Relaxed point defects in MoW2Te6 (Cm)

Each is one defect in a periodic cell, named by the atoms that it adds and removes. Nearby atoms may have rearranged, and its site needn't be the most stable one. Unless it was free, the lattice is the bulk crystal's, which may come from another functional.

One Te vacancy (Mo7Te41W14), relaxed in r2SCAN+rVV10:
62
Lattice="0 10.6347 0 -8.1872 0 7.1321 13.3066 -15.9521 7.1365" pbc="T T T"
Te 2.084 0.01 1.77
Te -0.995 1.783 1.775
Te 2.069 3.548 1.776
Te -0.997 5.31 1.774
Te 2.086 7.077 1.77
Te -0.991 8.864 1.781
Te 6.116 -3.556 5.333
Te 3.057 -1.764 5.301
Te 9.209 -1.77 5.338
Te -6.087 0.008 5.331
Te 6.113 0.017 5.335
Te -6.085 7.081 5.328
Te 9.211 -8.863 5.352
Te 6.091 -7.087 5.354
Te 2.954 -5.367 5.37
Te 9.21 -5.313 5.354
Te 0.024 -3.638 5.371
Te -3.003 -1.775 5.35
Te 0.013 0.104 5.376
Te -2.93 1.833 5.374
Te 2.93 1.842 5.377
Te -2.917 5.237 5.376
Mo 10.245 -10.638 7.131
W 7.149 -8.853 7.132
W 10.253 -7.089 7.133
Mo 7.147 -5.322 7.133
W 4.055 -3.532 7.116
W 10.247 -3.537 7.132
W -5.067 -1.775 7.12
W 1.052 -1.769 7.124
W 7.15 -1.77 7.12
Mo -8.157 0.003 7.117
Mo 4.053 0.003 7.117
W -5.072 1.798 7.117
Mo -5.07 5.292 7.114
W -8.156 7.089 7.114
W 4.047 -7.082 7.158
Mo 0.917 -5.498 7.199
W -2.004 -3.567 7.153
Mo -2.011 0.017 7.159
W 0.893 1.96 7.206
W -1.797 3.528 7.208
Te 9.206 -12.404 8.92
Te 6.114 -10.631 8.91
Te 3.009 -8.868 8.921
Te 9.217 -8.863 8.923
Te 6.122 -7.087 8.936
Te 3.016 -5.299 8.921
Te 9.215 -5.313 8.922
Te 0.047 -3.572 8.92
Te 6.118 -3.543 8.911
Te -3.039 -1.779 8.937
Te 3.068 -1.764 8.922
Te 0.04 0.026 8.927
Te -3.034 1.811 8.928
Te -3.028 5.266 8.92
Te 0.017 -7.078 9.181
Te 7.209 -12.405 12.442
Te 4.108 -10.63 12.462
Te 4.116 -7.087 12.466
Te 4.109 -3.549 12.461
W 5.153 -12.406 14.236
